Relaxed crystal structures

AcAgS2 (R-3m), relaxed in r2SCAN+rVV10:
{"group": "R-3m", "cell": {"a": 4.552, "c": 22.468}, "sites": [["Ag", "3a", 0, 0, 0], ["Ac", "3b", 0, 0, 0.5], ["S", "6c", 0, 0, 0.1037]]}

Ac4AgGeP3 (R3m), relaxed in r2SCAN+rVV10:
{"group": "R3m", "cell": {"a": 9.102, "c": 11.25}, "sites": [["Ag", "3a", 0, 0, 0], ["Ge", "3a", 0, 0, 0.2457], ["P", "9b", 0.8378, 0.1622, 0.9218], ["Ac", "3a", 0, 0, 0.7342], ["Ac", "9b", 0.177, 0.823, 0.0955]]}

AcMgAgSb2 (P3m1), relaxed in r2SCAN+rVV10:
{"group": "P3m1", "cell": {"a": 4.71, "c": 7.712}, "sites": [["Ac", "1a", 0, 0, 0], ["Sb", "1b", "1/3", "2/3", 0.2702], ["Sb", "1c", "2/3", "1/3", 0.7604], ["Ag", "1b", "1/3", "2/3", 0.6547], ["Mg", "1c", "2/3", "1/3", 0.3978]]}

Ac3MgAgAs4 (R3m), relaxed in r2SCAN+rVV10:
{"group": "R3m", "cell": {"a": 4.492, "c": 44.113}, "sites": [["Ac", "3a", 0, 0, 0], ["Ac", "3a", 0, 0, 0.4181], ["Ac", "3a", 0, 0, 0.582], ["As", "3a", 0, 0, 0.7105], ["As", "3a", 0, 0, 0.2925], ["As", "3a", 0, 0, 0.1281], ["As", "3a", 0, 0, 0.8762], ["Ag", "3a", 0, 0, 0.1918], ["Mg", "3a", 0, 0, 0.8173]]}

Ac2MgAgSbAs2 (R3m), relaxed in r2SCAN+rVV10:
{"group": "R3m", "cell": {"a": 4.573, "c": 33.505}, "sites": [["As", "3a", 0, 0, 0], ["Ac", "3a", 0, 0, 0.3853], ["Ac", "3a", 0, 0, 0.6089], ["Sb", "3a", 0, 0, 0.7818], ["As", "3a", 0, 0, 0.2257], ["Ag", "3a", 0, 0, 0.869], ["Mg", "3a", 0, 0, 0.1477]]}

AcAgCdSb2 (P3m1), relaxed in r2SCAN+rVV10:
{"group": "P3m1", "cell": {"a": 4.733, "c": 7.676}, "sites": [["Ac", "1a", 0, 0, 0], ["Sb", "1b", "1/3", "2/3", 0.2644], ["Sb", "1c", "2/3", "1/3", 0.7584], ["Ag", "1b", "1/3", "2/3", 0.6629], ["Cd", "1c", "2/3", "1/3", 0.3887]]}

CaAc2AgAs3 (R3m), relaxed in r2SCAN+rVV10:
{"group": "R3m", "cell": {"a": 4.546, "c": 34.238}, "sites": [["As", "3a", 0, 0, 0], ["Ac", "3a", 0, 0, 0.3859], ["Ac", "3a", 0, 0, 0.6111], ["As", "3a", 0, 0, 0.775], ["As", "3a", 0, 0, 0.2274], ["Ag", "3a", 0, 0, 0.8737], ["Ca", "3a", 0, 0, 0.1446]]}

LiAc2AgAs2Te (R3m), relaxed in r2SCAN+rVV10:
{"group": "R3m", "cell": {"a": 4.553, "c": 33.431}, "sites": [["As", "3a", 0, 0, 0], ["Ac", "3a", 0, 0, 0.3837], ["Ac", "3a", 0, 0, 0.6065], ["Te", "3a", 0, 0, 0.781], ["As", "3a", 0, 0, 0.2239], ["Ag", "3a", 0, 0, 0.8704], ["Li", "3a", 0, 0, 0.1479]]}

AcMgAgBiAs (P3m1), relaxed in r2SCAN+rVV10:
{"group": "P3m1", "cell": {"a": 4.63, "c": 7.547}, "sites": [["Ac", "1a", 0, 0, 0], ["Bi", "1b", "1/3", "2/3", 0.2872], ["As", "1c", "2/3", "1/3", 0.7855], ["Ag", "1b", "1/3", "2/3", 0.6834], ["Mg", "1c", "2/3", "1/3", 0.4371]]}
